Relaxed crystal structures

NbRh3 (Pm-3m), relaxed in PBE:
{"group": "Pm-3m", "cell": {"a": 3.891}, "sites": [["Nb", "1a", 0, 0, 0], ["Rh", "3c", 0, 0.5, 0.5]]}

Nb3Rh (Pm-3n), relaxed in PBE:
{"group": "Pm-3n", "cell": {"a": 5.165}, "sites": [["Rh", "2a", 0, 0, 0], ["Nb", "6c", 0.25, 0, 0.5]]}

NbRh (P4/mmm), relaxed in PBE:
{"group": "P4/mmm", "cell": {"a": 2.863, "c": 3.872}, "sites": [["Nb", "1a", 0, 0, 0], ["Rh", "1d", 0.5, 0.5, 0.5]]}

Nb9Rh (P4/m), relaxed in PBE:
{"group": "P4/m", "cell": {"a": 7.306, "c": 3.309}, "sites": [["Rh", "1a", 0, 0, 0], ["Nb", "1d", 0.5, 0.5, 0.5], ["Nb", "4j", 0.1987, 0.396, 0], ["Nb", "4k", 0.2981, 0.0972, 0.5]]}

Nb (Im-3m), relaxed in PBE:
{"group": "Im-3m", "cell": {"a": 3.311}, "sites": [["Nb", "2a", 0, 0, 0]]}

Nb7Rh (Pm-3), relaxed in PBE:
{"group": "Pm-3", "cell": {"a": 5.227}, "sites": [["Rh", "1a", 0, 0, 0], ["Nb", "1b", 0.5, 0.5, 0.5], ["Nb", "6f", 0.2476, 0, 0.5]]}

Nb6Rh (Cmmm), relaxed in PBE:
{"group": "Cmmm", "cell": {"a": 5.207, "b": 9.156, "c": 5.31}, "sites": [["Rh", "2b", 0.5, 0, 0], ["Nb", "4e", 0.25, 0.25, 0], ["Nb", "4j", 0, 0.3348, 0.5], ["Nb", "4k", 0, 0, 0.2596]]}

Nb (P6/mmm), relaxed in PBE:
{"group": "P6/mmm", "cell": {"a": 5.269, "c": 5.458}, "sites": [["Nb", "2c", "1/3", "2/3", 0], ["Nb", "2e", 0, 0, 0.232], ["Nb", "3g", 0.5, 0, 0.5]]}

Nb5Rh (P63/mmc), relaxed in PBE:
{"group": "P6_3/mmc", "cell": {"a": 5.371, "c": 8.682}, "sites": [["Rh", "2a", 0, 0, 0], ["Nb", "4f", "1/3", "2/3", 0.0546], ["Nb", "6h", 0.83, 0.66, 0.25]]}

Nb2Rh (I4/mcm), relaxed in PBE:
{"group": "I4/mcm", "cell": {"a": 6.287, "c": 5.246}, "sites": [["Rh", "4a", 0, 0, 0.25], ["Nb", "8h", 0.1548, 0.6548, 0]]}

Nb9Rh (Cmcm), relaxed in PBE:
{"group": "Cmcm", "cell": {"a": 3.332, "b": 10.574, "c": 20.535}, "sites": [["Rh", "4c", 0, 0.3492, 0.25], ["Nb", "4c", 0, 0.6408, 0.25], ["Nb", "8f", 0, 0.9542, 0.1702], ["Nb", "8f", 0, 0.2409, 0.1256], ["Nb", "8f", 0, 0.5508, 0.0753], ["Nb", "8f", 0, 0.851, 0.0254]]}

Nb7Rh (I4/mcm), relaxed in PBE:
{"group": "I4/mcm", "cell": {"a": 10.446, "c": 5.266}, "sites": [["Rh", "4a", 0, 0, 0.25], ["Nb", "4b", 0, 0.5, 0.25], ["Nb", "8h", 0.1803, 0.6803, 0], ["Nb", "16k", 0.0667, 0.2265, 0]]}

Nb9Rh (P4/mmm), relaxed in PBE:
{"group": "P4/mmm", "cell": {"a": 3.294, "c": 16.32}, "sites": [["Rh", "1a", 0, 0, 0], ["Nb", "2h", 0.5, 0.5, 0.0959], ["Nb", "2g", 0, 0, 0.1958], ["Nb", "2h", 0.5, 0.5, 0.2948], ["Nb", "2g", 0, 0, 0.3993], ["Nb", "1d", 0.5, 0.5, 0.5]]}
